Relaxed point defects in Bi14Te13S8 (R-3)

Each is one defect in a periodic cell, named by the atoms that it adds and removes. Nearby atoms may have rearranged, and its site needn't be the most stable one. Unless it was free, the lattice is the bulk crystal's, which may come from another functional.

Cl in place of one Te atom (Bi28ClS16Te25, charge +1), relaxed in r2SCAN+rVV10:
70
Lattice="-11.2051 0 0 -5.6026 -9.7039 0 -5.6026 -3.2346 20.4548" pbc="T T T"
Te -5.601 -9.699 0.003
S -4.747 -5.535 0.035
S -8.02 -2.824 0.024
S -4.03 -1.342 0.028
Bi -10.396 -8.691 1.727
Bi -13.527 -6.058 1.722
Bi -9.682 -4.664 1.719
Bi -5.599 -3.237 1.798
Bi -6.395 -7.295 1.872
Bi -1.688 -1.902 1.874
Bi -8.71 -0.509 1.872
S -11.209 -6.454 3.114
Te -8.015 -9.181 3.58
Te -15.162 -7.863 3.583
Te -7.319 -4.969 3.608
Te -3.246 -3.827 3.616
Te -10.448 -2.326 3.58
Te -6.269 -0.871 3.611
Te -12.834 -8.326 6.636
Te -8.782 -7.004 6.632
Te -4.914 -5.61 6.606
Te -11.97 -4.147 6.632
Te -7.963 -2.647 6.588
Te -3.887 -1.491 6.613
S -16.814 -9.735 7.122
Bi -13.715 -5.976 8.313
Bi -9.501 -4.61 8.285
Bi -10.405 -8.893 8.361
Bi -5.635 -3.222 8.407
Bi -14.442 -10.118 8.508
Bi -6.398 -7.472 8.514
Bi -12.721 -1.78 8.458
S -12.076 -10.64 10.181
S -8.034 -9.303 10.239
S -15.233 -7.815 10.242
S -7.168 -5.12 10.19
Te -11.149 -6.451 10.272
S -14.453 -3.75 10.292
S -10.411 -2.196 10.362
Bi -16.765 -9.797 11.937
Bi -15.954 -5.381 11.877
Bi -9.672 -11.093 11.978
Bi -8.774 -6.964 12.039
Bi -7.911 -2.813 11.987
Bi -12.91 -8.366 12.136
Bi -12.017 -4.074 12.21
S -5.605 -3.224 13.338
Cl -17.482 -7.359 13.482
Te -18.526 -11.403 13.849
Te -10.443 -8.779 13.818
Te -9.542 -4.646 13.843
Te -14.459 -10.281 13.857
Te -13.676 -5.973 13.851
Te -19.137 -9.093 16.835
Te -15.118 -7.964 16.844
Te -16.137 -12.067 16.851
Te -11.959 -10.611 16.883
Te -7.222 -5.11 16.86
Te -14.391 -3.757 16.887
S -11.193 -6.484 17.358
Bi -13.688 -12.447 18.573
Bi -20.711 -11.027 18.577
Bi -16.01 -5.647 18.59
Bi -16.807 -9.702 18.667
Bi -12.738 -8.275 18.739
Bi -8.873 -6.882 18.741
Bi -12.01 -4.248 18.737
S -18.381 -11.596 20.442
S -14.371 -10.122 20.445
S -17.658 -7.404 20.436

Cl in place of one Te atom (Bi28ClS16Te25, charge -1), relaxed in r2SCAN+rVV10:
70
Lattice="-11.2051 0 0 -5.6026 -9.7039 0 -5.6026 -3.2346 20.4548" pbc="T T T"
Te -5.604 -9.69 0.014
S -8.774 -6.849 0.03
S -8.034 -2.82 0.043
S -4.043 -1.328 0.048
S -4.753 -5.539 0.052
Bi -13.531 -6.048 1.732
Bi -9.673 -4.653 1.743
Bi -10.404 -8.69 1.751
Bi -5.604 -3.234 1.826
Bi -6.404 -7.29 1.893
Bi -1.681 -1.894 1.897
Bi -8.719 -0.503 1.897
S -11.217 -6.448 3.131
Te -8.02 -9.188 3.6
Te -15.171 -7.849 3.599
Te -7.318 -4.966 3.635
Te -3.241 -3.828 3.628
Te -10.451 -2.313 3.615
Te -6.275 -0.869 3.638
Te -12.886 -8.343 6.63
Te -8.768 -7.031 6.627
Te -7.938 -2.677 6.632
Te -3.865 -1.573 6.632
Te -4.882 -5.618 6.65
Te -11.916 -4.205 6.671
S -16.811 -9.781 7.12
Bi -10.427 -8.894 8.297
Bi -13.627 -6.03 8.434
Bi -9.492 -4.576 8.431
Bi -5.603 -3.277 8.449
Bi -14.484 -10.154 8.54
Bi -6.413 -7.479 8.482
Bi -12.704 -1.85 8.481
S -8.136 -9.334 10.072
S -12.096 -10.636 10.183
S -15.204 -7.817 10.236
S -7.133 -5.199 10.229
S -10.277 -2.446 10.171
Te -11.05 -6.563 10.287
S -14.429 -3.755 10.269
Bi -9.722 -11.136 11.907
Bi -17.117 -9.542 11.955
Bi -15.98 -5.381 11.996
Bi -8.027 -2.792 11.968
Bi -12.928 -8.378 12.088
Bi -11.911 -4.106 12.144
Bi -8.398 -7.238 12.155
S -5.597 -3.156 13.303
Te -18.555 -11.447 13.761
Te -14.663 -10.189 13.755
Te -10.414 -8.835 13.779
Te -13.592 -5.966 13.817
Te -9.51 -4.7 13.788
Cl -17.442 -6.492 14.047
Te -16.137 -12.064 16.847
Te -19.133 -9.085 16.833
Te -11.988 -10.607 16.89
Te -15.12 -7.952 16.853
Te -7.27 -5.049 16.935
Te -14.403 -3.751 16.887
S -11.191 -6.479 17.383
Bi -13.719 -12.421 18.619
Bi -20.73 -11.018 18.574
Bi -16.024 -5.635 18.598
Bi -16.81 -9.7 18.666
Bi -12.014 -4.228 18.741
Bi -12.75 -8.269 18.753
Bi -8.871 -6.879 18.767
S -17.661 -7.403 20.447
S -18.384 -11.6 20.451

Cl in place of one Te atom (Bi28ClS16Te25, charge +1), relaxed in HSE06:
70
Lattice="-11.2051 0 0 -5.6026 -9.7039 0 -5.6026 -3.2346 20.4548" pbc="T T T"
S -4.742 -5.526 0.02
S -7.994 -2.813 0.01
S -4.032 -1.367 0.012
Bi -10.395 -8.695 1.691
Bi -13.517 -6.052 1.682
Bi -9.663 -4.676 1.682
Bi -5.592 -3.232 1.727
Bi -1.653 -1.903 1.845
Bi -8.715 -0.495 1.846
Bi -6.397 -7.311 1.854
S -11.202 -6.456 3.037
Te -8.014 -9.204 3.524
Te -15.173 -7.845 3.53
Te -7.268 -5.048 3.523
Te -3.195 -3.742 3.522
Te -10.416 -2.335 3.526
Te -6.362 -0.878 3.527
Te -4.92 -5.592 6.646
Te -12.848 -8.323 6.682
Te -8.782 -6.994 6.687
Te -11.968 -4.136 6.696
Te -7.956 -2.658 6.651
Te -3.891 -1.492 6.66
S -16.803 -9.716 7.171
Bi -10.413 -8.866 8.368
Bi -13.686 -5.967 8.367
Bi -9.525 -4.577 8.37
Bi -5.605 -3.236 8.437
Bi -14.484 -10.12 8.528
Bi -6.408 -7.48 8.516
Bi -12.734 -1.803 8.533
S -12.064 -10.641 10.196
S -8.025 -9.286 10.242
S -15.232 -7.826 10.246
Te -11.205 -6.47 10.227
S -7.175 -5.113 10.207
S -14.384 -3.653 10.211
S -10.344 -2.298 10.257
Bi -9.675 -11.135 11.919
Bi -16.001 -5.459 11.937
Bi -7.924 -2.819 11.925
Bi -16.804 -9.703 12.015
Bi -12.884 -8.362 12.083
Bi -8.723 -6.972 12.084
Bi -11.996 -4.073 12.083
S -5.605 -3.223 13.281
Te -18.516 -11.448 13.791
Te -14.453 -10.28 13.8
Te -10.44 -8.803 13.756
Te -17.489 -7.348 13.806
Te -13.626 -5.945 13.764
Te -9.561 -4.617 13.769
Te -16.037 -12.066 16.906
Te -11.986 -10.608 16.909
Te -19.203 -9.202 16.914
Te -15.133 -7.896 16.911
Te -7.225 -5.101 16.904
Te -14.382 -3.742 16.909
S -11.198 -6.489 17.399
Bi -13.681 -12.449 18.589
Bi -20.748 -11.043 18.591
Bi -16.005 -5.633 18.578
Bi -16.809 -9.712 18.708
Bi -12.003 -4.251 18.741
Bi -12.734 -8.27 18.753
Bi -8.881 -6.896 18.757
S -18.37 -11.579 20.421
S -14.403 -10.131 20.427
S -17.658 -7.415 20.414
Cl -16.802 -3.238 20.447

Cl in place of one Te atom (Bi28ClS16Te25, atomic moments summing to 0.6 μB), relaxed in HSE06:
70
Lattice="-11.2051 0 0 -5.6026 -9.7039 0 -5.6026 -3.2346 20.4548" pbc="T T T"
S -4.751 -5.544 0.02
S -8 -2.816 0.008
S -4.023 -1.372 0.007
Bi -10.396 -8.692 1.665
Bi -13.515 -6.069 1.661
Bi -9.665 -4.688 1.662
Bi -5.591 -3.242 1.704
Bi -6.401 -7.318 1.831
Bi -1.647 -1.915 1.827
Bi -8.709 -0.509 1.83
S -11.208 -6.473 3.013
Te -8.029 -9.219 3.494
Te -15.169 -7.85 3.497
Te -7.271 -5.058 3.488
Te -3.193 -3.755 3.491
Te -10.422 -2.359 3.497
Te -6.36 -0.897 3.499
Te -4.919 -5.594 6.645
Te -7.953 -2.661 6.649
Te -12.848 -8.326 6.677
Te -8.778 -6.996 6.682
Te -11.968 -4.138 6.689
Te -3.888 -1.494 6.656
S -16.802 -9.718 7.177
Bi -10.411 -8.868 8.369
Bi -13.685 -5.97 8.366
Bi -9.525 -4.58 8.367
Bi -5.604 -3.238 8.436
Bi -14.479 -10.123 8.528
Bi -6.405 -7.481 8.516
Bi -12.737 -1.809 8.533
S -12.064 -10.64 10.193
S -8.027 -9.288 10.239
S -15.231 -7.826 10.244
Te -11.204 -6.471 10.225
S -7.174 -5.115 10.206
S -14.38 -3.654 10.212
S -10.342 -2.302 10.258
Bi -9.67 -11.133 11.918
Bi -16.001 -5.46 11.934
Bi -7.928 -2.82 11.923
Bi -16.803 -9.702 12.013
Bi -12.881 -8.362 12.083
Bi -8.722 -6.97 12.084
Bi -11.996 -4.073 12.08
S -5.604 -3.224 13.274
Te -18.517 -11.447 13.791
Te -14.453 -10.28 13.797
Te -10.438 -8.802 13.758
Te -17.489 -7.346 13.802
Te -13.626 -5.946 13.763
Te -9.561 -4.616 13.772
Te -16.038 -12.06 16.93
Te -11.976 -10.602 16.929
Te -19.204 -9.207 16.934
Te -15.131 -7.904 16.941
Te -7.23 -5.114 16.929
Te -14.371 -3.744 16.931
S -11.189 -6.489 17.414
Bi -13.688 -12.452 18.596
Bi -20.75 -11.048 18.6
Bi -16 -5.643 18.593
Bi -16.812 -9.717 18.725
Bi -12.731 -8.274 18.764
Bi -8.879 -6.897 18.77
Bi -12.002 -4.272 18.757
S -18.379 -11.59 20.418
S -14.394 -10.145 20.421
S -17.649 -7.414 20.406
Cl -16.803 -3.245 20.442

One Te vacancy (Bi28S16Te25, charge +2), relaxed in r2SCAN+rVV10:
69
Lattice="-11.2059 0 0 -5.603 -9.7046 0 -5.603 -3.2349 20.4549" pbc="T T T"
S -4.754 -5.521 0.02
S -7.989 -2.819 0.015
S -4.042 -1.369 0.015
Bi -10.397 -8.682 1.71
Bi -13.509 -6.057 1.691
Bi -9.674 -4.681 1.694
Bi -5.594 -3.233 1.686
Bi -1.595 -1.843 1.838
Bi -8.791 -0.483 1.828
Bi -6.372 -7.375 1.871
S -11.209 -6.455 3.091
Te -7.241 -5.091 3.521
Te -3.153 -3.68 3.505
Te -6.437 -0.873 3.511
Te -8.017 -9.217 3.598
Te -15.169 -7.84 3.593
Te -10.402 -2.337 3.591
Te -12.844 -8.316 6.645
Te -8.789 -6.994 6.645
Te -4.91 -5.587 6.594
Te -7.96 -2.666 6.599
Te -3.899 -1.492 6.611
Te -11.964 -4.141 6.652
S -16.8 -9.717 7.116
Bi -10.411 -8.876 8.353
Bi -13.693 -5.961 8.353
Bi -9.517 -4.572 8.355
Bi -5.606 -3.236 8.427
Bi -14.483 -10.117 8.505
Bi -6.408 -7.486 8.492
Bi -12.725 -1.805 8.508
S -12.057 -10.648 10.198
S -8.017 -9.286 10.242
S -15.24 -7.832 10.244
Te -11.206 -6.47 10.225
S -7.171 -5.106 10.208
S -14.394 -3.654 10.21
S -10.353 -2.292 10.254
Bi -9.687 -11.135 11.944
Bi -7.927 -2.823 11.947
Bi -16.805 -9.705 12.024
Bi -16.003 -5.453 11.96
Bi -12.894 -8.368 12.096
Bi -8.718 -6.978 12.097
Bi -12 -4.064 12.097
S -5.611 -3.222 13.337
Te -18.511 -11.449 13.839
Te -10.445 -8.796 13.799
Te -13.621 -5.945 13.807
Te -9.566 -4.624 13.806
Te -14.451 -10.275 13.853
Te -17.499 -7.354 13.856
Te -14.388 -3.733 16.848
Te -15.969 -12.08 16.932
Te -12.002 -10.608 16.854
Te -19.25 -9.258 16.944
Te -15.16 -7.852 16.918
Te -7.232 -5.104 16.854
S -11.196 -6.49 17.354
Bi -13.615 -12.465 18.613
Bi -20.812 -11.099 18.603
Bi -16.03 -5.574 18.576
Bi -12.73 -8.266 18.745
Bi -12.01 -4.261 18.73
Bi -16.807 -9.713 18.755
Bi -8.894 -6.889 18.75
S -18.355 -11.573 20.425
S -14.421 -10.127 20.428
S -17.647 -7.426 20.42

One Te vacancy (Bi28S16Te25), relaxed in r2SCAN+rVV10:
69
Lattice="-11.2059 0 0 -5.603 -9.7046 0 -5.603 -3.2349 20.4549" pbc="T T T"
S -4.733 -5.541 0.031
S -8.019 -2.823 0.022
S -4.054 -1.34 0.023
Bi -10.429 -8.699 1.717
Bi -13.52 -6.026 1.71
Bi -9.665 -4.676 1.7
Bi -1.558 -1.789 1.681
Bi -8.891 -0.468 1.675
Bi -6.374 -7.438 1.75
Bi -5.61 -3.228 1.752
S -11.209 -6.45 3.107
Te -7.998 -9.222 3.519
Te -15.204 -7.871 3.509
Te -7.269 -5.066 3.514
Te -3.168 -3.691 3.479
Te -10.437 -2.295 3.503
Te -6.432 -0.867 3.488
Te -12.842 -8.317 6.633
Te -8.786 -7 6.636
Te -4.912 -5.596 6.586
Te -11.96 -4.137 6.64
Te -7.957 -2.661 6.592
Te -3.89 -1.496 6.604
S -16.803 -9.722 7.122
Bi -10.406 -8.876 8.346
Bi -13.69 -5.965 8.346
Bi -9.519 -4.572 8.347
Bi -5.606 -3.235 8.417
Bi -14.477 -10.126 8.502
Bi -6.398 -7.478 8.488
Bi -12.738 -1.806 8.512
S -12.071 -10.649 10.195
S -8.029 -9.292 10.24
S -15.24 -7.818 10.247
Te -11.206 -6.47 10.227
S -7.171 -5.122 10.206
S -14.382 -3.647 10.214
S -10.338 -2.291 10.258
Bi -9.674 -11.134 11.942
Bi -16.805 -9.705 12.036
Bi -16.012 -5.462 11.965
Bi -7.933 -2.814 11.952
Bi -12.892 -8.369 12.106
Bi -8.72 -6.975 12.108
Bi -12.004 -4.064 12.107
S -5.608 -3.219 13.332
Te -18.522 -11.444 13.848
Te -10.45 -8.802 13.813
Te -13.623 -5.941 13.817
Te -9.568 -4.623 13.822
Te -14.455 -10.279 13.861
Te -17.498 -7.344 13.868
Te -15.141 -7.872 16.94
Te -7.208 -5.066 16.942
Te -14.417 -3.718 16.933
Te -15.981 -12.073 16.965
Te -11.973 -10.644 16.951
Te -19.245 -9.247 16.973
S -11.204 -6.489 17.348
Bi -16.803 -9.71 18.701
Bi -8.893 -6.912 18.744
Bi -16.037 -5.502 18.702
Bi -11.984 -4.239 18.736
Bi -13.528 -12.47 18.773
Bi -20.852 -11.148 18.771
Bi -12.747 -8.266 18.753
S -18.359 -11.596 20.43
S -14.395 -10.113 20.428
S -17.677 -7.4 20.422

One Te vacancy (Bi28S16Te25, charge +1, atomic moments summing to 0.5 μB), loosely relaxed in r2SCAN+rVV10:
69
Lattice="-11.2059 0 0 -5.603 -9.7046 0 -5.603 -3.2349 20.4549" pbc="T T T"
S -4.743 -5.534 0.027
S -8.01 -2.819 0.023
S -4.053 -1.348 0.024
Bi -10.412 -8.688 1.716
Bi -13.517 -6.04 1.705
Bi -9.674 -4.675 1.703
Bi -5.608 -3.23 1.718
Bi -1.576 -1.812 1.745
Bi -8.846 -0.472 1.733
Bi -6.373 -7.41 1.803
S -11.211 -6.45 3.106
Te -7.254 -5.091 3.512
Te -3.152 -3.673 3.485
Te -10.422 -2.308 3.541
Te -6.453 -0.861 3.491
Te -8.006 -9.22 3.558
Te -15.19 -7.86 3.553
Te -12.843 -8.317 6.64
Te -8.789 -6.998 6.645
Te -4.911 -5.593 6.596
Te -11.961 -4.138 6.648
Te -7.96 -2.665 6.602
Te -3.894 -1.495 6.613
S -16.802 -9.719 7.12
Bi -13.691 -5.964 8.349
Bi -10.408 -8.876 8.351
Bi -9.519 -4.573 8.353
Bi -5.607 -3.235 8.425
Bi -14.48 -10.121 8.504
Bi -6.403 -7.482 8.49
Bi -12.732 -1.806 8.511
S -12.067 -10.648 10.197
S -8.026 -9.29 10.241
S -15.239 -7.825 10.245
Te -11.206 -6.47 10.227
S -7.172 -5.115 10.209
S -14.385 -3.65 10.213
S -10.343 -2.292 10.257
Bi -9.679 -11.134 11.942
Bi -16.805 -9.705 12.029
Bi -16.007 -5.458 11.963
Bi -7.931 -2.818 11.95
Bi -12.892 -8.367 12.101
Bi -8.72 -6.977 12.104
Bi -12.002 -4.064 12.102
S -5.609 -3.222 13.334
Te -18.517 -11.446 13.84
Te -10.45 -8.801 13.806
Te -13.622 -5.942 13.81
Te -9.567 -4.622 13.813
Te -14.451 -10.275 13.852
Te -17.5 -7.348 13.858
Te -11.99 -10.63 16.911
Te -15.16 -7.847 16.941
Te -7.223 -5.079 16.898
Te -14.407 -3.718 16.892
Te -15.959 -12.076 16.961
Te -19.259 -9.263 16.966
S -11.201 -6.49 17.348
Bi -13.568 -12.467 18.719
Bi -20.835 -11.125 18.706
Bi -16.805 -9.708 18.736
Bi -8.896 -6.899 18.748
Bi -16.039 -5.528 18.65
Bi -12 -4.251 18.736
Bi -12.74 -8.266 18.75
S -18.36 -11.59 20.429
S -14.403 -10.119 20.43
S -17.668 -7.406 20.426

One Te vacancy (Bi28S16Te25, charge -1, atomic moments summing to 0.6 μB), relaxed in r2SCAN+rVV10:
69
Lattice="-11.2059 0 0 -5.603 -9.7046 0 -5.603 -3.2349 20.4549" pbc="T T T"
S -4.74 -5.543 0.024
S -8.018 -2.835 0.018
S -4.025 -1.338 0.02
Bi -10.391 -8.703 1.722
Bi -13.525 -6.057 1.719
Bi -9.667 -4.665 1.716
Bi -5.597 -3.245 1.805
Bi -6.395 -7.304 1.87
Bi -1.679 -1.903 1.874
Bi -8.708 -0.51 1.877
S -11.207 -6.46 3.103
Te -8.012 -9.191 3.586
Te -15.161 -7.862 3.588
Te -7.316 -4.982 3.612
Te -3.236 -3.83 3.614
Te -10.444 -2.332 3.584
Te -6.265 -0.879 3.615
Te -12.849 -8.341 6.64
Te -8.808 -7.002 6.628
Te -4.89 -5.59 6.625
Te -7.957 -2.652 6.606
Te -11.967 -4.129 6.665
Te -3.864 -1.521 6.667
S -16.837 -9.787 7.155
Bi -10.414 -8.868 8.352
Bi -13.643 -6 8.394
Bi -9.533 -4.528 8.389
Bi -5.614 -3.246 8.421
Bi -14.483 -10.139 8.54
Bi -6.435 -7.477 8.456
Bi -12.724 -1.832 8.573
S -12.084 -10.624 10.172
S -8.072 -9.271 10.188
S -15.221 -7.804 10.212
S -7.196 -5.162 10.165
S -10.322 -2.353 10.209
Te -11.101 -6.479 10.282
S -14.475 -3.824 10.325
Bi -16.1 -5.482 11.904
Bi -7.986 -2.776 11.945
Bi -9.712 -11.136 11.955
Bi -16.977 -9.424 12.038
Bi -12.889 -8.346 12.09
Bi -8.444 -7.042 12.109
Bi -11.968 -4.047 12.123
S -5.634 -3.239 13.29
Te -18.53 -11.384 13.78
Te -14.568 -10.205 13.77
Te -10.384 -8.779 13.754
Te -13.681 -5.947 13.77
Te -9.481 -4.679 13.77
Te -16.128 -12.078 16.819
Te -11.962 -10.611 16.849
Te -19.135 -9.101 16.82
Te -15.105 -7.968 16.83
Te -7.217 -5.121 16.841
Te -14.374 -3.763 16.861
S -11.183 -6.49 17.357
Bi -13.683 -12.444 18.552
Bi -20.72 -11.043 18.556
Bi -16.803 -9.713 18.648
Bi -16 -5.648 18.576
Bi -12.726 -8.282 18.734
Bi -8.859 -6.891 18.736
Bi -11.997 -4.244 18.728
S -18.377 -11.611 20.434
S -14.36 -10.131 20.435
S -17.654 -7.413 20.422
Te -16.803 -3.235 20.448

One Te vacancy (Bi28S16Te25, charge +2), relaxed in HSE06:
69
Lattice="-11.2059 0 0 -5.603 -9.7046 0 -5.603 -3.2349 20.4549" pbc="T T T"
S -4.758 -5.509 0.027
S -7.972 -2.817 0.017
S -4.051 -1.382 0.02
Bi -10.405 -8.684 1.692
Bi -13.502 -6.046 1.67
Bi -9.665 -4.687 1.676
Bi -5.596 -3.233 1.68
Bi -1.605 -1.862 1.849
Bi -8.772 -0.485 1.827
Bi -6.378 -7.354 1.875
S -11.205 -6.454 3.039
Te -15.175 -7.841 3.549
Te -7.241 -5.102 3.5
Te -3.147 -3.683 3.48
Te -10.394 -2.34 3.544
Te -6.445 -0.869 3.484
Te -8.017 -9.219 3.552
Te -4.916 -5.593 6.64
Te -7.963 -2.663 6.643
Te -12.85 -8.32 6.69
Te -8.784 -6.993 6.69
Te -11.969 -4.134 6.7
Te -3.899 -1.49 6.657
S -16.803 -9.718 7.167
Bi -10.412 -8.87 8.366
Bi -13.689 -5.965 8.365
Bi -9.524 -4.574 8.367
Bi -5.607 -3.237 8.432
Bi -14.489 -10.119 8.528
Bi -6.407 -7.488 8.511
Bi -12.732 -1.8 8.529
S -12.054 -10.647 10.194
S -8.017 -9.282 10.241
S -15.235 -7.839 10.244
Te -11.205 -6.47 10.225
S -7.175 -5.1 10.206
S -14.394 -3.658 10.21
S -10.356 -2.293 10.257
Bi -9.679 -11.14 11.922
Bi -16.003 -5.451 11.939
Bi -7.922 -2.821 11.924
Bi -16.804 -9.703 12.018
Bi -12.887 -8.365 12.084
Bi -8.722 -6.974 12.084
Bi -11.998 -4.07 12.083
S -5.608 -3.222 13.284
Te -18.51 -11.451 13.794
Te -14.448 -10.276 13.808
Te -10.44 -8.805 13.75
Te -17.495 -7.347 13.811
Te -13.626 -5.946 13.761
Te -9.561 -4.621 13.761
Te -12.011 -10.606 16.902
Te -15.161 -7.844 16.944
Te -7.228 -5.105 16.895
Te -14.386 -3.726 16.896
Te -15.958 -12.079 16.96
Te -19.259 -9.261 16.961
S -11.2 -6.492 17.405
Bi -13.633 -12.465 18.617
Bi -20.799 -11.08 18.594
Bi -16.024 -5.593 18.569
Bi -16.809 -9.712 18.762
Bi -12.739 -8.259 18.766
Bi -8.901 -6.9 18.771
Bi -11.998 -4.259 18.751
S -18.349 -11.56 20.424
S -14.437 -10.129 20.427
S -17.643 -7.438 20.414

One Te vacancy (Bi28S16Te25, charge +1, atomic moments summing to 0.5 μB), relaxed in HSE06:
69
Lattice="-11.2059 0 0 -5.603 -9.7046 0 -5.603 -3.2349 20.4549" pbc="T T T"
S -4.745 -5.526 0.029
S -7.998 -2.817 0.023
S -4.054 -1.359 0.024
Bi -10.418 -8.693 1.695
Bi -13.514 -6.034 1.684
Bi -9.664 -4.678 1.683
Bi -5.607 -3.231 1.708
Bi -8.824 -0.477 1.742
Bi -6.382 -7.393 1.806
Bi -1.587 -1.827 1.752
S -11.206 -6.45 3.046
Te -3.156 -3.674 3.441
Te -8.008 -9.224 3.509
Te -15.199 -7.866 3.503
Te -7.253 -5.093 3.474
Te -10.422 -2.31 3.492
Te -6.448 -0.866 3.452
Te -4.917 -5.596 6.641
Te -7.958 -2.662 6.645
Te -12.846 -8.322 6.687
Te -8.784 -6.993 6.687
Te -11.969 -4.135 6.699
Te -3.896 -1.494 6.658
S -16.804 -9.718 7.17
Bi -10.408 -8.869 8.366
Bi -13.687 -5.969 8.363
Bi -9.525 -4.574 8.366
Bi -5.607 -3.237 8.432
Bi -14.485 -10.124 8.528
Bi -6.403 -7.484 8.511
Bi -12.738 -1.8 8.532
S -12.065 -10.647 10.194
S -8.026 -9.287 10.241
S -15.235 -7.83 10.246
Te -11.206 -6.47 10.227
S -7.176 -5.109 10.208
S -14.385 -3.653 10.213
S -10.346 -2.293 10.26
Bi -9.673 -11.14 11.922
Bi -16.008 -5.456 11.943
Bi -7.926 -2.817 11.926
Bi -16.804 -9.703 12.022
Bi -12.886 -8.365 12.088
Bi -8.724 -6.971 12.091
Bi -12.002 -4.071 12.088
S -5.607 -3.222 13.284
Te -18.515 -11.446 13.796
Te -14.453 -10.278 13.809
Te -10.442 -8.805 13.755
Te -17.494 -7.344 13.812
Te -13.627 -5.946 13.766
Te -9.565 -4.619 13.767
Te -7.212 -5.072 16.948
Te -14.404 -3.715 16.943
Te -15.965 -12.074 17.001
Te -11.991 -10.628 16.959
Te -19.256 -9.264 17.01
Te -15.159 -7.846 16.979
S -11.205 -6.489 17.407
Bi -16.03 -5.546 18.647
Bi -13.589 -12.462 18.71
Bi -20.826 -11.11 18.699
Bi -16.805 -9.708 18.745
Bi -12.748 -8.262 18.771
Bi -8.898 -6.904 18.768
Bi -11.995 -4.247 18.758
S -18.358 -11.579 20.428
S -14.415 -10.121 20.43
S -17.666 -7.413 20.423

One Te vacancy (Bi28S16Te25), relaxed in HSE06:
69
Lattice="-11.2059 0 0 -5.603 -9.7046 0 -5.603 -3.2349 20.4549" pbc="T T T"
S -4.73 -5.54 0.028
S -8.016 -2.826 0.023
S -4.053 -1.345 0.023
Bi -10.43 -8.701 1.695
Bi -6.378 -7.428 1.746
Bi -13.52 -6.023 1.694
Bi -9.658 -4.678 1.683
Bi -5.608 -3.229 1.747
Bi -1.567 -1.796 1.68
Bi -8.873 -0.472 1.676
S -11.205 -6.452 3.054
Te -3.162 -3.682 3.431
Te -6.431 -0.865 3.446
Te -7.997 -9.222 3.474
Te -15.212 -7.886 3.467
Te -7.266 -5.077 3.469
Te -10.441 -2.291 3.451
Te -4.917 -5.6 6.635
Te -7.956 -2.661 6.64
Te -12.843 -8.322 6.681
Te -8.782 -6.994 6.683
Te -11.97 -4.136 6.695
Te -3.893 -1.496 6.653
S -16.805 -9.719 7.174
Bi -10.406 -8.869 8.361
Bi -13.688 -5.972 8.359
Bi -9.526 -4.574 8.361
Bi -5.607 -3.237 8.426
Bi -14.481 -10.129 8.526
Bi -6.398 -7.478 8.511
Bi -12.745 -1.799 8.533
S -12.071 -10.648 10.192
S -8.03 -9.291 10.241
S -15.235 -7.824 10.248
Te -11.205 -6.47 10.227
S -7.175 -5.116 10.206
S -14.381 -3.649 10.212
S -10.339 -2.292 10.261
Bi -9.667 -11.141 11.92
Bi -16.013 -5.461 11.942
Bi -7.93 -2.811 11.927
Bi -16.803 -9.703 12.028
Bi -12.884 -8.366 12.092
Bi -8.723 -6.969 12.095
Bi -12.005 -4.071 12.092
S -5.606 -3.221 13.279
Te -18.518 -11.444 13.801
Te -14.454 -10.279 13.813
Te -10.441 -8.804 13.759
Te -17.493 -7.34 13.818
Te -13.629 -5.946 13.77
Te -9.568 -4.618 13.771
Te -15.981 -12.074 17.006
Te -11.972 -10.646 17.001
Te -19.251 -9.254 17.021
Te -15.146 -7.862 16.984
Te -7.2 -5.053 16.986
Te -14.415 -3.717 16.978
S -11.207 -6.487 17.4
Bi -16.805 -9.709 18.708
Bi -16.032 -5.513 18.707
Bi -13.545 -12.466 18.773
Bi -20.843 -11.141 18.772
Bi -12.755 -8.262 18.77
Bi -8.893 -6.915 18.76
Bi -11.983 -4.239 18.759
S -18.359 -11.592 20.429
S -14.397 -10.111 20.429
S -17.681 -7.401 20.424

Br in place of one S atom (Bi28BrS15Te26, charge -1), relaxed in r2SCAN+rVV10:
70
Lattice="-11.2059 0 0 -5.603 -9.7046 0 -5.603 -3.2349 20.4549" pbc="T T T"
Bi -13.492 -6.024 1.649
Bi -10.368 -8.691 1.679
Bi -9.644 -4.632 1.679
Bi -5.565 -3.213 1.781
Bi -1.643 -1.875 1.838
Bi -8.667 -0.479 1.845
Bi -6.355 -7.279 1.856
S -11.185 -6.431 3.042
Te -8.02 -9.163 3.527
Te -15.075 -7.794 3.523
Te -7.286 -4.957 3.582
Te -3.188 -3.818 3.574
Te -10.405 -2.314 3.553
Te -6.225 -0.857 3.603
Br -16.899 -9.105 6.203
Te -12.954 -8.405 6.747
Te -8.888 -6.949 6.675
Te -4.943 -5.481 6.672
Te -7.993 -2.646 6.699
Te -3.77 -1.456 6.737
Te -11.987 -4.124 6.75
Bi -10.479 -8.901 8.398
Bi -13.719 -6.022 8.407
Bi -9.533 -4.618 8.414
Bi -14.839 -10.312 8.536
Bi -6.462 -7.374 8.475
Bi -5.543 -3.158 8.483
Bi -12.44 -1.791 8.63
S -7.168 -5.244 10.174
S -12.058 -10.629 10.3
S -8.004 -9.291 10.344
S -15.328 -7.846 10.267
Te -11.231 -6.474 10.291
S -14.452 -3.729 10.332
S -10.328 -2.398 10.426
Bi -9.726 -11.159 11.945
Bi -15.996 -5.495 11.934
Bi -16.874 -9.707 12.109
Bi -12.924 -8.431 12.068
Bi -8.726 -7.046 12.131
Bi -7.924 -2.862 12.068
Bi -12.069 -4.103 12.19
S -5.612 -3.271 13.383
Te -10.5 -8.823 13.818
Te -13.674 -6.017 13.837
Te -18.549 -11.474 13.889
Te -14.424 -10.335 13.871
Te -17.513 -7.386 13.895
Te -9.58 -4.689 13.861
Te -16.093 -12.027 16.819
Te -19.146 -9.092 16.824
Te -15.068 -7.934 16.834
Te -7.198 -5.033 16.839
Te -14.36 -3.711 16.833
Te -11.936 -10.593 16.862
S -11.161 -6.464 17.317
Bi -15.978 -5.606 18.547
Bi -13.654 -12.406 18.563
Bi -20.685 -11.023 18.556
Bi -16.769 -9.677 18.626
Bi -12.691 -8.258 18.717
Bi -8.839 -6.859 18.691
Bi -11.976 -4.214 18.692
Te -22.373 -12.915 20.433
S -18.367 -11.591 20.383
S -14.349 -10.089 20.395
S -10.32 -8.732 20.435
S -17.601 -7.335 20.369
S -9.613 -4.563 20.445
S -13.579 -6.035 20.45
